Relaxed surfaces of FeKO2 (I-42d)

Miller indices refer to the conventional cell with roughly a = 5.5 Å, c = 8.1 Å. A slab's termination, or an adsorbate's site, needn't be the most stable one. Unless it was free, the lattice is the bulk crystal's, which may come from another functional.

A (101) slab (12 Fe, 12 K and 24 O atoms), relaxed in r2SCAN with the first 18 atoms held:
48
Lattice="5.5956 0 0 -0.0745 9.7344 0 0 0 29.2955" pbc="T T F"
O 5.295 3.904 12.359
O 2.46 8.771 12.359
K 2.872 1.673 12.931
K 0.037 6.54 12.931
O 5.332 1.476 14.072
Fe 0.074 3.303 14.075
O 2.497 6.343 14.072
Fe 2.835 8.17 14.075
O 1.83 3.505 14.648
O 4.59 8.373 14.648
Fe 0.112 0.065 15.22
O 4.628 4.325 15.224
Fe 2.872 4.932 15.22
O 1.793 9.192 15.224
K 2.909 1.695 16.365
K 0.074 6.562 16.365
O 5.369 0.688 16.937
O 2.534 5.555 16.937
O 2.937 2.007 7.951
K 5.186 0.349 8.316
K 2.355 4.75 8.37
Fe 2.592 1.72 9.553
O 4.68 4.873 9.609
O 1.816 0.099 9.761
Fe 5.286 6.589 9.784
O 4.234 8.068 9.93
O 1.478 3.004 10.213
O 1.45 6.778 10.277
O 4.187 1.91 10.409
Fe 2.498 8.301 10.535
Fe 5.304 3.422 10.573
K 2.658 4.889 11.781
K 5.42 9.73 11.768
K 0.21 3.492 17.513
K 3.019 8.342 17.538
Fe 0.15 0.473 18.743
Fe 2.946 5.338 18.75
O 2.026 0.694 18.882
O 4.785 5.495 18.999
O 2.356 3.619 19.148
O 5.087 8.586 19.398
O 4.728 1.85 19.485
Fe 0.226 6.919 19.507
O 2.024 6.665 19.676
Fe 2.931 2.016 19.753
K 0.361 3.675 20.949
K 2.893 8.83 20.955
O 2.429 1.853 21.332

A (101) slab (6 Fe, 6 K and 12 O atoms), relaxed in r2SCAN with the first 8 atoms held:
24
Lattice="5.5956 0 0 -2.7605 4.8672 0 0 0 28.7232" pbc="T T F"
O -0.412 2.68 12.359
K 2.723 1.673 12.931
Fe -0.074 3.303 14.075
O 1.681 3.91 14.072
O -1.117 4.73 14.648
Fe 5.484 0.065 15.22
O -0.45 1.891 15.224
K 2.686 1.695 16.365
O 2.576 0.825 8.045
K 2.697 4.845 8.175
Fe 2.742 1.508 9.555
O -1.108 2.031 9.622
O 1.758 2.936 10.174
O 2.31 0.142 10.644
Fe -0.049 3.173 10.608
K 5.476 0.023 11.748
O 2.523 4.309 16.962
K -0.413 3.369 17.521
Fe 2.28 4.692 18.78
O 3.9 1.308 18.902
Fe 2.173 1.512 19.493
O 1.464 3.19 19.532
O 1.076 0.075 19.628
K -0.716 2.883 20.848

A (213) slab (12 Fe, 12 K and 24 O atoms, net moment 0.8 μB), relaxed in r2SCAN with the first 18 atoms held:
48
Lattice="5.5956 0 0 -2.7605 12.2718 0 0 0 26.0015" pbc="T T F"
K -0.074 2.603 10.958
K 2.723 4.542 11.412
O 1.681 7.043 11.636
O 2.385 10.115 11.642
Fe -0.074 6.481 11.866
O -1.117 8.018 11.864
O 2.348 0.746 12.321
Fe 2.723 8.42 12.32
K -0.074 10.359 12.774
K 5.484 0.026 13.228
O 4.442 2.527 13.452
O -0.45 5.6 13.457
Fe 2.686 1.965 13.682
O 1.644 3.502 13.68
Fe -0.112 3.904 14.136
O 2.348 8.502 14.137
K 2.686 5.843 14.59
K -0.112 7.782 15.044
K 0.421 1.167 8.019
O -0.759 3.53 8.32
O 1.811 4.754 8.448
O -0.074 6.721 8.353
Fe 3.034 3.431 8.543
Fe 0.067 5.099 8.794
K 2.781 7.118 8.818
O 2.671 9.724 8.964
K -0.028 9.119 9.408
O 2.353 2.168 9.67
O -1.092 11.532 9.845
Fe 2.809 10.943 10.116
O 4.585 0.209 10.198
Fe 2.771 0.586 10.526
O -0.426 5.194 10.541
O 2.125 1.02 15.161
O 1.607 11.172 15.3
Fe 2.657 9.675 15.557
O -1.175 10.255 15.565
Fe -0.05 11.723 15.93
O -0.492 3.987 15.987
K 2.675 3.006 16.817
Fe 0.026 5.361 17.064
O 2.209 8.762 17.139
K -0.024 0.355 17.196
O 1.838 5.564 17.21
O -0.98 6.846 17.449
Fe 2.809 7.082 17.501
O 0.017 12.105 17.664
K -0.201 9.439 18.114

A (102) slab (14 Fe, 14 K and 28 O atoms, net moment 1.4 μB), relaxed in r2SCAN:
56
Lattice="5.6327 0 0 0 13.7366 0 0 0 26.0304" pbc="T T F"
O 1.148 4.634 7.846
K 2.779 2.53 8.08
Fe 2.396 5.679 8.44
K 2.81 12.731 8.43
O 0.805 0.879 8.534
O 2.245 7.447 8.744
Fe 2.649 9.219 8.73
O 1.458 10.573 8.723
K 5.336 6.972 9.537
O 3.506 4.814 9.632
O 4.24 9.423 9.574
Fe 0.057 0.084 9.843
K 0.054 3.39 9.8
Fe 0.062 10.501 9.929
O 4.208 1.132 10.042
O 4.909 12.218 10.063
O 1.481 13.575 10.907
Fe 2.857 1.041 11.345
Fe 2.776 4.464 11.322
O 2.139 2.731 11.501
O 1.301 5.581 11.517
O 0.76 9.904 11.547
K 2.738 7.942 11.568
K 2.949 11.388 11.695
O 4.1 4.681 12.587
O 3.564 0.406 12.92
Fe 0.011 5.688 12.861
O 5.05 7.44 12.92
K 0.078 12.556 13.011
K 5.537 2.355 13.068
Fe 0.163 9.127 13.126
O 4.463 10.232 13.751
O 1.655 8.936 14.241
O 0.734 5.026 14.435
K 2.762 3.183 14.519
K 2.915 6.613 14.485
O 2.163 11.858 14.511
Fe 2.785 13.608 14.555
O 1.258 0.895 14.722
Fe 2.921 10.2 14.768
O 4.049 0.017 15.888
O 4.993 2.775 15.96
Fe 0.009 1.014 16.142
Fe 0.144 4.421 16.111
K 5.624 11.562 16.239
K 5.492 8.026 16.415
O 3.537 9.928 16.514
O 4.477 5.606 16.706
O 1.728 4.29 17.1
Fe 2.84 5.653 17.446
O 2.249 7.352 17.503
O 0.827 0.4 17.603
K 2.891 2.003 17.689
Fe 2.447 9.137 17.743
K 2.649 12.379 17.889
O 1.091 10.143 18.117

A (102) slab (14 Fe, 14 K and 28 O atoms, net moment 0.6 μB), relaxed in r2SCAN:
56
Lattice="5.6327 0 0 0 13.7366 0 0 0 26.0304" pbc="T T F"
O 1.149 4.638 7.853
K 2.765 2.499 8.097
Fe 2.414 5.67 8.425
K 2.806 12.762 8.436
O 0.794 0.842 8.479
O 2.244 7.443 8.716
Fe 2.683 9.202 8.694
O 1.503 10.557 8.728
O 4.28 9.372 9.522
O 3.512 4.818 9.629
K 5.364 6.932 9.556
Fe 0.05 0.086 9.84
K 0.055 3.369 9.794
Fe 0.073 10.486 9.905
O 4.918 12.179 10.032
O 4.205 1.156 10.111
O 1.463 13.638 10.97
Fe 2.784 4.489 11.326
Fe 2.849 1.077 11.391
O 2.125 2.773 11.536
O 1.333 5.635 11.549
O 0.767 9.881 11.527
K 2.768 7.974 11.568
K 2.93 11.432 11.668
O 4.128 4.686 12.573
Fe 0.024 5.698 12.878
O 3.567 0.459 12.984
O 5.045 7.445 12.963
K 0.067 12.569 12.999
K 5.552 2.351 13.052
Fe 0.156 9.139 13.117
O 4.443 10.253 13.709
O 1.637 8.968 14.246
O 0.733 5.005 14.446
K 2.775 3.209 14.492
K 2.892 6.634 14.478
O 2.16 11.885 14.518
Fe 2.794 13.626 14.594
O 1.27 0.927 14.792
Fe 2.918 10.221 14.752
O 4.063 13.731 15.936
O 4.964 2.741 15.972
Fe 0.127 4.397 16.115
Fe 0 1.009 16.154
K 0.002 11.53 16.221
K 5.471 7.99 16.398
O 3.539 9.929 16.492
O 4.448 5.573 16.682
O 1.69 4.255 17.127
Fe 2.805 5.634 17.414
O 2.236 7.345 17.45
O 0.81 0.364 17.582
K 2.874 2.007 17.684
Fe 2.44 9.123 17.71
K 2.665 12.344 17.899
O 1.101 10.144 18.113
